Relaxed point defects in MgZn2O3 (P63mc)

Each is one defect in a periodic cell, named by the atoms that it adds and removes. Nearby atoms may have rearranged, and its site needn't be the most stable one. Unless it was free, the lattice is the bulk crystal's, which may come from another functional.

One O vacancy (Mg18O53Zn36, charge +2), loosely relaxed in r2SCAN:
107
Lattice="9.7546 0 0 4.8773 8.4478 0 0 0 15.4782" pbc="T T T"
O 3.24 1.894 1.95
O 8.114 4.677 1.949
O 6.509 1.895 1.951
O 4.875 4.694 1.974
O 11.389 4.678 1.95
O 6.481 7.505 1.951
O 9.75 7.51 1.967
O 13.022 7.507 1.951
Zn 4.874 0.949 2.57
Zn 3.264 3.763 2.62
Zn 6.482 3.763 2.622
Zn 4.872 6.55 2.623
Zn 8.116 6.563 2.572
Zn 11.384 6.565 2.571
Zn 1.96 0.741 2.734
Zn 7.785 0.742 2.738
Zn 9.75 4.141 2.734
O 4.88 0.944 4.546
O 8.124 6.569 4.549
O 11.387 6.57 4.547
O 1.628 0.941 4.59
O 8.131 0.942 4.59
O 3.249 3.754 4.586
O 6.51 3.753 4.587
O 9.757 3.756 4.591
O 4.878 6.581 4.588
Zn 3.28 1.895 5.245
Zn 6.482 1.894 5.248
Zn 9.759 1.88 5.23
Zn 4.881 4.698 5.21
Zn 8.107 4.707 5.25
Zn 11.409 4.709 5.247
Zn 6.503 7.487 5.25
Zn 9.757 7.51 5.194
Zn 13.009 7.488 5.249
O 3.245 1.872 7.195
O 6.507 1.872 7.198
O 9.754 1.879 7.184
O 4.877 4.694 7.169
O 8.136 4.691 7.199
O 11.371 4.691 7.196
O 6.504 7.518 7.199
O 9.753 7.508 7.152
O 13.003 7.518 7.198
Mg 1.618 0.945 7.798
Mg 4.877 0.927 7.754
Mg 8.137 0.945 7.797
Mg 9.755 3.747 7.801
Mg 3.256 3.758 7.754
Mg 6.498 3.758 7.756
Mg 4.877 6.566 7.755
Mg 8.137 6.577 7.757
Mg 11.371 6.577 7.755
O 4.878 0.928 9.714
O 3.261 3.76 9.713
O 6.496 3.76 9.715
O 4.878 6.563 9.714
O 8.139 6.578 9.717
O 11.372 6.578 9.715
O 1.609 0.951 9.78
O 8.149 0.951 9.779
O 9.756 3.737 9.783
Zn 3.274 1.891 10.321
Zn 6.485 1.89 10.32
Zn 8.109 4.707 10.323
Zn 11.405 4.707 10.321
Zn 6.504 7.489 10.323
Zn 13.009 7.49 10.321
Zn 4.879 4.696 10.356
Zn 9.757 7.511 10.36
Zn 9.757 1.881 10.456
O 3.276 1.893 12.308
O 6.47 1.891 12.306
O 4.873 4.69 12.332
O 8.093 4.706 12.31
O 11.407 4.706 12.308
O 6.497 7.471 12.31
O 9.751 7.507 12.343
O 13.004 7.471 12.306
O 9.75 1.874 12.542
Zn 1.73 0.871 12.844
Zn 8.014 0.871 12.844
Zn 9.749 3.878 12.842
Zn 4.873 0.935 12.94
Zn 3.258 3.757 12.936
Zn 6.486 3.754 12.934
Zn 4.871 6.554 12.936
Zn 8.126 6.569 12.94
Zn 11.375 6.568 12.939
Mg 9.754 1.878 14.714
O 1.648 0.927 14.874
O 4.878 0.944 14.925
O 8.106 0.927 14.873
O 3.253 3.757 14.918
O 6.502 3.756 14.916
O 9.754 3.781 14.874
O 4.877 6.57 14.918
O 8.124 6.57 14.926
O 11.385 6.57 14.925
Mg 3.245 1.883 15.44
Mg 6.508 1.883 15.441
Mg 8.127 4.687 15.439
Mg 11.381 4.687 15.44
Mg 6.494 7.513 15.441
Mg 9.754 7.509 15.447
Mg 13.013 7.513 15.441
Mg 4.877 4.693 15.464

One O vacancy (Mg18O53Zn36, charge +1, atomic moments summing to 0.5 μB), relaxed in r2SCAN:
107
Lattice="9.7546 0 0 4.8773 8.4478 0 0 0 15.4782" pbc="T T T"
Mg 3.249 1.88 0.002
Mg 6.504 1.879 0.002
Mg 4.876 4.694 0.006
Mg 8.126 4.691 0
Mg 11.381 4.691 0.001
Mg 6.499 7.51 0
Mg 9.753 7.509 0.002
Mg 13.008 7.51 0.002
O 3.23 1.875 1.98
O 6.525 1.875 1.981
O 4.876 4.693 1.986
O 8.136 4.679 1.977
O 11.368 4.678 1.979
O 6.493 7.525 1.977
O 9.753 7.509 1.982
O 13.015 7.529 1.98
Zn 1.666 0.912 2.632
Zn 4.877 0.939 2.605
Zn 8.095 0.919 2.633
Zn 3.252 3.755 2.623
Zn 6.498 3.755 2.622
Zn 9.75 3.811 2.633
Zn 4.875 6.566 2.622
Zn 8.126 6.571 2.609
Zn 11.381 6.572 2.606
O 1.621 0.943 4.578
O 4.879 0.944 4.582
O 8.137 0.944 4.579
O 3.249 3.754 4.595
O 6.507 3.755 4.595
O 9.755 3.75 4.578
O 4.878 6.576 4.595
O 8.126 6.57 4.584
O 11.385 6.57 4.583
Zn 3.255 1.88 5.214
Zn 6.504 1.88 5.214
Zn 9.757 1.881 5.222
Zn 4.879 4.696 5.205
Zn 8.128 4.696 5.216
Zn 11.384 4.697 5.215
Zn 6.505 7.51 5.216
Zn 9.757 7.512 5.199
Zn 13.008 7.51 5.214
O 3.241 1.87 7.187
O 6.51 1.87 7.187
O 9.753 1.877 7.192
O 4.875 4.692 7.176
O 8.136 4.689 7.189
O 11.368 4.688 7.188
O 6.503 7.518 7.189
O 9.753 7.508 7.169
O 13.003 7.519 7.187
Mg 4.876 0.934 7.733
Mg 3.251 3.755 7.733
Mg 6.501 3.755 7.733
Mg 4.876 6.569 7.733
Mg 8.132 6.573 7.735
Mg 11.375 6.573 7.734
Mg 1.617 0.943 7.782
Mg 8.135 0.943 7.781
Mg 9.753 3.746 7.784
O 4.878 0.929 9.703
O 3.26 3.759 9.701
O 6.496 3.759 9.702
O 4.878 6.563 9.702
O 8.138 6.577 9.706
O 11.372 6.577 9.704
O 1.608 0.951 9.773
O 8.149 0.951 9.771
O 9.755 3.737 9.774
Zn 3.272 1.89 10.315
Zn 6.486 1.89 10.314
Zn 4.879 4.695 10.343
Zn 8.11 4.706 10.316
Zn 11.403 4.706 10.316
Zn 6.503 7.49 10.316
Zn 13.008 7.49 10.314
Zn 9.757 7.511 10.353
Zn 9.756 1.881 10.456
O 3.273 1.891 12.303
O 6.473 1.891 12.302
O 4.874 4.691 12.327
O 8.097 4.705 12.304
O 11.404 4.705 12.304
O 6.497 7.476 12.304
O 9.751 7.507 12.339
O 13.004 7.476 12.302
O 9.751 1.876 12.538
Zn 1.719 0.879 12.862
Zn 4.873 0.936 12.945
Zn 8.027 0.879 12.862
Zn 3.256 3.756 12.942
Zn 6.489 3.755 12.943
Zn 9.75 3.865 12.862
Zn 4.872 6.558 12.942
Zn 8.123 6.568 12.944
Zn 11.377 6.568 12.944
Mg 9.753 1.877 14.826
O 1.659 0.921 14.876
O 4.877 0.942 14.925
O 8.094 0.92 14.874
O 3.25 3.754 14.922
O 6.503 3.754 14.922
O 9.755 3.794 14.877
O 4.876 6.573 14.921
O 8.125 6.57 14.925
O 11.383 6.57 14.925

One Mg vacancy (Mg17O54Zn36, charge -1, atomic moments summing to 0.9 μB), relaxed in r2SCAN:
107
Lattice="9.7546 0 0 4.8773 8.4478 0 0 0 15.4782" pbc="T T T"
Mg 3.238 1.891 0.014
Mg 6.509 1.899 0.016
Mg 4.876 4.694 0.005
Mg 8.122 4.683 0.017
Mg 11.38 4.675 0.014
Mg 6.49 7.508 0.016
Mg 13.026 7.506 0.015
O 3.263 1.885 1.989
O 6.493 1.885 1.989
O 4.876 4.694 1.986
O 8.115 4.7 1.995
O 11.391 4.701 1.99
O 6.501 7.495 1.994
O 9.754 7.51 1.958
O 13.006 7.498 1.988
O 9.755 1.876 2.391
Zn 1.641 0.929 2.58
Zn 4.876 0.931 2.594
Zn 8.116 0.932 2.579
Zn 3.248 3.753 2.614
Zn 6.501 3.755 2.617
Zn 9.754 3.77 2.58
Zn 4.875 6.571 2.617
Zn 8.134 6.575 2.595
Zn 11.373 6.575 2.594
O 1.681 0.918 4.62
O 4.884 0.937 4.583
O 8.091 0.919 4.615
O 3.263 3.762 4.598
O 6.501 3.76 4.601
O 9.762 3.817 4.62
O 4.88 6.57 4.602
O 8.135 6.576 4.585
O 11.382 6.579 4.583
Zn 9.767 1.888 5.038
Zn 3.271 1.885 5.201
Zn 6.498 1.882 5.201
Zn 4.882 4.699 5.207
Zn 8.127 4.705 5.2
Zn 11.397 4.708 5.201
Zn 6.511 7.506 5.201
Zn 9.758 7.512 5.198
Zn 13.006 7.506 5.201
O 9.754 1.878 7.098
O 3.264 1.884 7.185
O 6.492 1.882 7.183
O 4.876 4.693 7.185
O 8.117 4.701 7.183
O 11.392 4.702 7.184
O 6.503 7.497 7.183
O 9.755 7.51 7.179
O 13.004 7.498 7.183
Mg 1.617 0.946 7.676
Mg 4.878 0.936 7.749
Mg 8.14 0.946 7.679
Mg 9.755 3.746 7.676
Mg 3.254 3.757 7.744
Mg 6.501 3.757 7.74
Mg 4.877 6.569 7.74
Mg 8.131 6.573 7.743
Mg 11.378 6.573 7.748
O 1.626 0.941 9.657
O 4.879 0.933 9.718
O 8.13 0.94 9.66
O 3.256 3.757 9.713
O 6.499 3.759 9.707
O 9.756 3.754 9.657
O 4.878 6.566 9.707
O 8.137 6.576 9.71
O 11.376 6.574 9.717
Zn 3.243 1.872 10.322
Zn 6.514 1.876 10.32
Zn 9.756 1.879 10.285
Zn 8.14 4.691 10.322
Zn 11.371 4.688 10.323
Zn 6.506 7.521 10.322
Zn 13.01 7.52 10.321
Zn 4.88 4.695 10.357
Zn 9.755 7.509 10.366
O 3.239 1.878 12.295
O 6.502 1.879 12.293
O 9.741 1.868 12.25
O 4.872 4.69 12.333
O 8.127 4.684 12.29
O 11.374 4.681 12.295
O 6.495 7.512 12.29
O 9.751 7.506 12.345
O 13.008 7.507 12.293
Zn 4.87 0.953 12.945
Zn 3.239 3.748 12.94
Zn 6.513 3.751 12.938
Zn 4.879 6.579 12.938
Zn 8.105 6.556 12.949
Zn 11.391 6.555 12.946
Zn 1.584 0.96 12.973
Zn 8.153 0.953 12.953
Zn 9.752 3.706 12.977
O 1.79 0.839 14.846
O 7.956 0.841 14.828
O 9.747 3.945 14.849
O 4.881 0.956 14.916
O 3.262 3.763 14.916
O 6.492 3.765 14.915
O 4.878 6.558 14.915
O 8.113 6.562 14.92
O 11.398 6.564 14.917
Mg 9.752 7.506 15.448

One Zn vacancy (Mg18O54Zn35, charge -1, atomic moments summing to 0.9 μB), relaxed in r2SCAN:
107
Lattice="9.7546 0 0 4.8773 8.4478 0 0 0 15.4782" pbc="T T T"
Mg 3.261 1.879 0.016
Mg 6.493 1.879 0.02
Mg 4.878 4.695 0.002
Mg 8.124 4.703 0.011
Mg 11.387 4.704 0.014
Mg 6.508 7.502 0.011
Mg 13.002 7.502 0.019
O 9.75 1.875 1.83
O 3.263 1.884 1.989
O 6.486 1.884 1.993
O 4.876 4.693 1.975
O 8.113 4.701 1.985
O 11.392 4.7 1.988
O 6.502 7.491 1.985
O 9.754 7.509 1.972
O 13.004 7.491 1.992
Zn 1.593 0.952 2.514
Zn 8.153 0.952 2.52
Zn 9.75 3.72 2.512
Zn 4.873 0.931 2.613
Zn 3.253 3.756 2.606
Zn 6.498 3.756 2.609
Zn 4.876 6.565 2.609
Zn 8.132 6.572 2.608
Zn 11.372 6.57 2.613
O 1.625 0.942 4.518
O 8.134 0.942 4.525
O 9.756 3.753 4.517
O 4.88 0.934 4.592
O 3.258 3.757 4.586
O 6.503 3.759 4.588
O 4.881 6.569 4.588
O 8.139 6.577 4.586
O 11.378 6.575 4.592
Zn 3.241 1.872 5.173
Zn 6.518 1.874 5.175
Zn 9.759 1.881 5.151
Zn 4.88 4.696 5.201
Zn 8.146 4.692 5.175
Zn 11.371 4.686 5.173
Zn 6.511 7.525 5.176
Zn 9.758 7.51 5.213
Zn 13.01 7.524 5.176
O 3.247 1.879 7.148
O 9.751 1.875 7.117
O 8.125 4.688 7.147
O 11.381 4.687 7.147
O 6.5 7.506 7.149
O 6.499 1.877 7.154
O 4.874 4.691 7.178
O 9.751 7.506 7.194
O 13.004 7.504 7.155
Mg 1.611 0.945 7.745
Mg 4.871 0.945 7.742
Mg 8.14 0.945 7.732
Mg 9.754 3.738 7.747
Mg 3.245 3.751 7.731
Mg 6.507 3.753 7.728
Mg 4.878 6.574 7.728
Mg 11.382 6.559 7.744
Mg 8.119 6.562 7.752
O 7.962 0.844 9.66
O 1.792 0.853 9.654
O 4.88 0.955 9.728
O 3.269 3.764 9.708
O 6.491 3.758 9.708
O 9.763 3.936 9.654
O 4.874 6.56 9.708
O 8.116 6.565 9.726
O 11.396 6.566 9.728
Zn 3.218 1.89 10.342
Zn 6.524 1.891 10.339
Zn 8.146 4.666 10.331
Zn 11.372 4.657 10.343
Zn 6.488 7.534 10.331
Zn 9.745 7.501 10.316
Zn 13.027 7.522 10.338
Zn 4.881 4.696 10.356
O 3.267 1.886 12.324
O 6.491 1.883 12.321
O 4.877 4.694 12.338
O 8.118 4.699 12.324
O 11.395 4.703 12.325
O 6.502 7.494 12.323
O 9.756 7.511 12.314
O 13.005 7.496 12.32
Zn 1.65 0.923 12.918
Zn 4.876 0.936 12.942
Zn 8.106 0.924 12.925
O 9.756 1.874 12.902
Zn 3.246 3.752 12.945
Zn 6.508 3.752 12.943
Zn 9.755 3.778 12.918
Zn 4.877 6.576 12.943
Zn 8.127 6.569 12.936
Zn 11.377 6.571 12.941
O 1.698 0.9 14.949
O 4.879 0.943 14.921
O 3.256 3.758 14.927
O 6.501 3.756 14.926
O 9.757 3.839 14.95
O 4.876 6.57 14.927
O 8.129 6.573 14.918
O 11.383 6.574 14.921
O 8.057 0.899 14.951
Mg 9.754 1.879 15.198
Mg 9.754 7.511 15.473

One interstitial O atom (Mg18O55Zn36, charge -2), loosely relaxed in r2SCAN:
109
Lattice="9.7546 0 0 4.8773 8.4478 0 0 0 15.4782" pbc="T T T"
Mg 3.263 1.884 0.014
Mg 6.492 1.884 0.014
Mg 4.878 4.681 0.013
Mg 8.131 4.694 0.041
Mg 11.381 4.693 0.039
Mg 9.756 7.509 0.04
Mg 6.379 7.579 0.15
Mg 13.13 7.58 0.147
Mg 9.754 1.729 0.152
O 4.876 8.44 1.084
O 3.23 1.867 1.987
O 6.527 1.865 1.988
O 4.878 4.723 1.988
O 8.126 4.691 2.008
O 11.386 4.69 2.006
O 9.755 7.517 2.007
O 9.754 2.146 2.189
O 6.741 7.376 2.185
O 12.769 7.377 2.185
Zn 1.494 0.862 2.492
Zn 8.261 0.861 2.489
Zn 4.877 6.73 2.483
Zn 4.877 0.945 2.582
Zn 3.257 3.754 2.582
Zn 6.497 3.754 2.581
Zn 9.756 3.911 2.746
Zn 8.266 6.493 2.748
Zn 11.244 6.492 2.745
O 1.627 0.94 4.573
O 4.882 0.944 4.589
O 8.138 0.94 4.571
O 3.258 3.759 4.588
O 6.509 3.76 4.586
O 4.882 6.583 4.566
O 9.76 3.809 4.738
O 8.178 6.549 4.739
O 11.34 6.549 4.737
Zn 3.239 1.873 5.144
Zn 6.528 1.874 5.142
Zn 9.76 1.881 5.127
Zn 4.885 4.722 5.139
Zn 6.509 7.514 5.128
Zn 13.011 7.513 5.127
Zn 8.099 4.677 5.273
Zn 11.423 4.677 5.272
Zn 9.761 7.557 5.273
O 4.878 4.689 7.149
O 3.257 1.881 7.153
O 6.498 1.88 7.15
O 9.755 1.879 7.156
O 8.118 4.686 7.245
O 11.392 4.686 7.245
O 6.505 7.508 7.156
O 9.755 7.523 7.245
O 13.004 7.507 7.155
Mg 1.626 0.939 7.685
Mg 8.13 0.938 7.685
Mg 4.879 0.955 7.734
Mg 3.266 3.749 7.733
Mg 6.491 3.748 7.731
Mg 9.756 3.746 7.738
Mg 4.878 6.573 7.686
Mg 8.122 6.575 7.738
Mg 11.389 6.575 7.739
O 1.631 0.941 9.662
O 4.88 0.935 9.699
O 8.128 0.941 9.661
O 3.25 3.759 9.699
O 6.511 3.759 9.697
O 9.757 3.761 9.712
O 4.879 6.57 9.663
O 8.137 6.569 9.711
O 11.376 6.569 9.712
Zn 3.253 1.879 10.315
Zn 6.509 1.88 10.314
Zn 9.758 1.877 10.305
Zn 4.882 4.698 10.314
Zn 6.505 7.512 10.305
Zn 13.011 7.513 10.305
Zn 8.136 4.697 10.363
Zn 11.381 4.696 10.363
Zn 9.757 7.508 10.364
O 3.267 1.886 12.276
O 6.482 1.886 12.275
O 9.752 1.878 12.265
O 4.875 4.669 12.274
O 8.137 4.695 12.343
O 11.366 4.693 12.343
O 6.505 7.504 12.265
O 9.75 7.494 12.344
O 12.996 7.503 12.264
Zn 1.626 0.937 12.908
Zn 4.874 0.938 12.944
Zn 8.12 0.936 12.906
Zn 3.251 3.751 12.944
Zn 6.497 3.75 12.945
Zn 4.872 6.563 12.904
Zn 9.749 3.714 13.01
Zn 8.094 6.582 13.007
Zn 11.403 6.581 13.004
O 1.715 0.989 14.817
O 8.04 0.991 14.816
O 4.879 6.467 14.813
O 4.878 0.939 14.917
O 3.253 3.755 14.917
O 6.505 3.755 14.917
O 9.756 3.71 14.967
O 8.094 6.592 14.964
O 11.419 6.592 14.962

One interstitial O atom (Mg18O55Zn36, charge -1, atomic moments summing to 0.9 μB), loosely relaxed in r2SCAN:
109
Lattice="9.7546 0 0 4.8773 8.4478 0 0 0 15.4782" pbc="T T T"
Mg 3.234 1.862 0.02
Mg 6.478 1.872 0.001
Mg 8.122 4.682 0.026
Mg 11.362 4.678 0.014
Mg 9.739 7.495 0.012
Mg 13.059 7.531 0.03
Mg 9.707 1.756 0.14
Mg 6.389 7.511 0.123
O 14.54 8.372 1.2
O 3.26 1.89 1.992
O 6.538 1.885 1.98
O 4.89 4.736 1.973
O 8.139 4.707 2.001
O 11.406 4.715 1.99
O 9.787 7.532 1.988
O 9.806 2.12 2.135
O 6.755 7.45 2.119
O 12.799 7.417 2.057
Zn 8.23 0.927 2.533
Zn 4.915 6.677 2.519
Zn 1.571 0.914 2.555
Zn 4.892 0.96 2.587
Zn 3.271 3.769 2.587
Zn 6.508 3.771 2.584
Zn 9.772 3.901 2.712
Zn 8.27 6.522 2.71
Zn 11.269 6.51 2.704
O 4.902 6.597 4.543
O 1.649 0.954 4.582
O 4.904 0.952 4.585
O 8.158 0.951 4.557
O 3.27 3.776 4.584
O 6.524 3.774 4.581
O 9.776 3.816 4.695
O 8.192 6.568 4.69
O 11.383 6.575 4.668
Zn 3.27 1.891 5.166
Zn 6.54 1.892 5.16
Zn 9.781 1.899 5.153
Zn 4.9 4.727 5.155
Zn 6.533 7.525 5.152
Zn 13.041 7.53 5.161
Zn 8.122 4.697 5.261
Zn 11.429 4.702 5.262
Zn 9.786 7.557 5.263
O 3.263 1.885 7.161
O 6.507 1.883 7.155
O 9.761 1.883 7.156
O 4.883 4.698 7.151
O 8.127 4.694 7.229
O 11.397 4.698 7.23
O 6.51 7.512 7.155
O 9.766 7.524 7.23
O 13.013 7.513 7.158
Mg 1.633 0.944 7.709
Mg 8.137 0.946 7.711
Mg 4.885 0.957 7.747
Mg 3.269 3.754 7.745
Mg 6.5 3.755 7.736
Mg 9.762 3.753 7.744
Mg 4.887 6.576 7.713
Mg 8.131 6.58 7.746
Mg 11.395 6.58 7.758
O 1.632 0.941 9.682
O 4.872 0.939 9.715
O 8.127 0.942 9.682
O 3.249 3.749 9.713
O 6.507 3.755 9.703
O 9.755 3.756 9.715
O 4.88 6.566 9.683
O 8.132 6.568 9.716
O 11.376 6.567 9.725
Zn 6.504 1.879 10.328
Zn 9.76 1.875 10.32
Zn 4.879 4.69 10.325
Zn 6.506 7.514 10.321
Zn 13.012 7.512 10.312
Zn 3.247 1.875 10.355
Zn 8.133 4.694 10.359
Zn 11.379 4.69 10.361
Zn 9.753 7.509 10.361
O 3.228 1.86 12.327
O 6.465 1.873 12.295
O 9.741 1.859 12.289
O 4.857 4.656 12.292
O 8.119 4.677 12.34
O 11.352 4.673 12.341
O 6.49 7.5 12.289
O 9.73 7.49 12.34
O 12.986 7.495 12.276
Zn 4.856 0.925 12.949
Zn 8.102 0.927 12.9
Zn 3.23 3.738 12.949
Zn 6.484 3.741 12.946
Zn 4.859 6.548 12.892
Zn 1.594 0.917 12.963
Zn 9.731 3.707 12.993
Zn 8.088 6.56 12.982
Zn 11.377 6.563 12.953
O 8.043 0.962 14.833
O 4.86 6.474 14.822
O 1.638 0.938 14.909
O 4.856 0.93 14.926
O 3.235 3.733 14.925
O 6.494 3.745 14.922
O 8.083 6.573 14.948
O 11.382 6.565 14.919
O 9.739 3.696 14.957
Mg 4.862 4.666 15.473

One interstitial Mg atom (Mg19O54Zn36, charge +2), relaxed in r2SCAN:
109
Lattice="9.7546 0 0 4.8773 8.4478 0 0 0 15.4782" pbc="T T T"
Mg 9.753 1.868 0.032
Mg 6.497 7.507 0.032
Mg 13.012 7.507 0.031
O 3.385 1.952 1.864
O 6.369 1.952 1.866
O 4.878 4.531 1.868
O 8.124 4.689 1.977
O 11.381 4.687 1.976
O 9.753 7.509 1.976
O 9.751 1.75 2.089
O 6.394 7.566 2.089
O 13.109 7.56 2.086
Zn 1.863 1.072 2.394
Zn 7.881 1.061 2.411
Zn 4.873 6.284 2.418
Zn 4.873 0.914 2.606
Zn 9.75 3.748 2.588
Zn 3.23 3.759 2.607
Zn 6.521 3.759 2.609
Zn 8.125 6.567 2.589
Zn 11.377 6.564 2.589
Mg 0.004 0.004 3.502
O 1.539 0.89 4.484
O 8.221 0.886 4.485
O 4.881 6.677 4.484
O 4.884 0.946 4.577
O 3.261 3.756 4.577
O 6.505 3.757 4.578
O 9.758 3.777 4.562
O 8.149 6.564 4.563
O 11.367 6.562 4.563
Zn 3.239 1.87 5.201
Zn 6.53 1.872 5.204
Zn 4.884 4.719 5.205
Zn 8.137 4.698 5.218
Zn 11.386 4.697 5.217
Zn 9.76 7.513 5.217
Zn 9.763 2.003 5.306
Zn 6.613 7.454 5.307
Zn 12.904 7.452 5.307
O 3.233 1.865 7.157
O 6.524 1.867 7.16
O 9.756 1.88 7.217
O 4.878 4.716 7.16
O 8.133 4.695 7.181
O 11.38 4.694 7.18
O 6.507 7.509 7.218
O 9.755 7.507 7.18
O 13.005 7.508 7.218
Mg 1.628 0.94 7.815
Mg 4.879 0.942 7.756
Mg 8.131 0.939 7.814
Mg 3.255 3.753 7.756
Mg 6.504 3.755 7.757
Mg 9.757 3.77 7.8
Mg 4.88 6.572 7.814
Mg 8.144 6.564 7.8
Mg 11.369 6.564 7.799
O 4.88 0.942 9.726
O 3.256 3.754 9.726
O 6.504 3.755 9.727
O 1.622 0.935 9.769
O 8.14 0.937 9.768
O 9.758 3.748 9.754
O 4.881 6.58 9.768
O 8.126 6.575 9.754
O 11.39 6.575 9.753
Zn 3.255 1.879 10.365
Zn 6.508 1.879 10.364
Zn 9.76 1.882 10.413
Zn 4.881 4.696 10.365
Zn 8.135 4.696 10.368
Zn 11.384 4.696 10.368
Zn 6.509 7.51 10.412
Zn 9.76 7.51 10.367
Zn 13.009 7.51 10.409
O 6.514 1.864 12.349
O 4.874 4.701 12.349
O 8.146 4.7 12.347
O 11.358 4.699 12.347
O 9.751 7.481 12.346
O 3.234 1.863 12.35
O 9.752 1.869 12.396
O 6.497 7.506 12.396
O 13.006 7.505 12.393
Zn 4.874 0.915 12.883
Zn 3.232 3.756 12.885
Zn 6.516 3.757 12.885
Zn 1.617 0.93 12.982
Zn 8.129 0.93 12.98
Zn 9.75 3.75 12.971
Zn 4.873 6.568 12.979
Zn 8.125 6.564 12.971
Zn 11.377 6.564 12.97
O 4.879 0.914 14.863
O 3.234 3.765 14.864
O 6.524 3.764 14.865
O 1.631 0.939 15
O 8.125 0.937 14.995
O 9.755 3.736 14.973
O 4.878 6.562 14.993
O 8.117 6.576 14.973
O 11.394 6.575 14.972
Mg 3.292 1.898 15.358
Mg 6.466 1.896 15.361
Mg 4.878 4.646 15.364
Mg 8.125 4.688 15.464
Mg 11.385 4.687 15.463
Mg 9.755 7.511 15.463

One interstitial Mg atom (Mg19O54Zn36, charge +1, atomic moments summing to 0.6 μB), relaxed in r2SCAN:
109
Lattice="9.7546 0 0 4.8773 8.4478 0 0 0 15.4782" pbc="T T T"
Mg 9.754 1.866 0.042
Mg 6.495 7.51 0.04
Mg 13.014 7.51 0.04
O 3.395 1.957 1.854
O 6.363 1.959 1.854
O 4.88 4.528 1.855
O 8.128 4.691 1.975
O 11.383 4.691 1.974
O 9.755 7.508 1.974
O 9.756 1.751 2.084
O 6.397 7.569 2.082
O 13.112 7.567 2.079
Zn 1.879 1.081 2.428
Zn 7.874 1.077 2.435
Zn 4.876 6.276 2.44
Zn 4.878 0.916 2.625
Zn 9.755 3.75 2.612
Zn 3.235 3.762 2.624
Zn 6.521 3.762 2.625
Zn 8.125 6.57 2.612
Zn 11.383 6.569 2.612
Mg 0.004 0.002 3.497
O 1.533 0.884 4.499
O 8.226 0.881 4.498
O 4.877 6.681 4.499
O 4.88 0.944 4.595
O 3.26 3.752 4.595
O 6.5 3.751 4.595
O 9.755 3.776 4.586
O 8.148 6.559 4.586
O 11.362 6.558 4.586
Zn 3.229 1.862 5.204
Zn 6.534 1.863 5.205
Zn 4.881 4.725 5.205
Zn 8.129 4.693 5.225
Zn 11.385 4.691 5.224
Zn 9.756 7.512 5.224
Zn 9.758 1.995 5.317
Zn 6.607 7.452 5.317
Zn 12.905 7.451 5.316
O 3.236 1.867 7.175
O 6.522 1.867 7.175
O 9.757 1.88 7.239
O 4.879 4.713 7.176
O 8.134 4.694 7.201
O 11.379 4.694 7.2
O 6.507 7.507 7.239
O 9.756 7.506 7.2
O 13.006 7.508 7.239
Mg 4.879 0.941 7.75
Mg 3.255 3.754 7.75
Mg 6.504 3.754 7.75
Mg 1.63 0.94 7.807
Mg 8.13 0.94 7.806
Mg 9.757 3.769 7.795
Mg 4.88 6.569 7.806
Mg 8.144 6.563 7.795
Mg 11.37 6.563 7.794
O 4.88 0.942 9.726
O 3.257 3.754 9.726
O 6.503 3.753 9.726
O 1.625 0.937 9.764
O 8.137 0.938 9.764
O 9.758 3.752 9.753
O 4.881 6.576 9.764
O 8.129 6.573 9.753
O 11.387 6.574 9.752
Zn 3.255 1.879 10.358
Zn 6.507 1.879 10.358
Zn 9.76 1.882 10.388
Zn 4.881 4.695 10.357
Zn 8.133 4.695 10.357
Zn 11.384 4.696 10.358
Zn 6.51 7.51 10.387
Zn 9.759 7.51 10.358
Zn 13.009 7.51 10.386
O 3.234 1.863 12.341
O 6.513 1.864 12.34
O 4.874 4.702 12.34
O 8.145 4.7 12.334
O 11.358 4.699 12.335
O 9.751 7.482 12.335
O 9.752 1.87 12.369
O 6.497 7.506 12.369
O 13.005 7.505 12.367
Zn 4.873 0.915 12.881
Zn 3.232 3.757 12.881
Zn 6.516 3.758 12.879
Zn 1.613 0.929 12.969
Zn 8.133 0.929 12.967
Zn 9.75 3.747 12.962
Zn 4.873 6.572 12.966
Zn 8.122 6.565 12.961
Zn 11.378 6.565 12.96
O 6.526 3.766 14.85
O 4.879 0.912 14.851
O 3.232 3.766 14.851
O 1.63 0.939 14.974
O 8.126 0.938 14.97
O 9.755 3.735 14.955
O 4.878 6.564 14.969
O 8.115 6.577 14.954
O 11.396 6.577 14.952
Mg 3.29 1.897 15.363
Mg 6.467 1.897 15.364
Mg 4.878 4.648 15.365
Mg 8.127 4.69 15.471
Mg 11.383 4.69 15.47
Mg 9.755 7.51 15.47
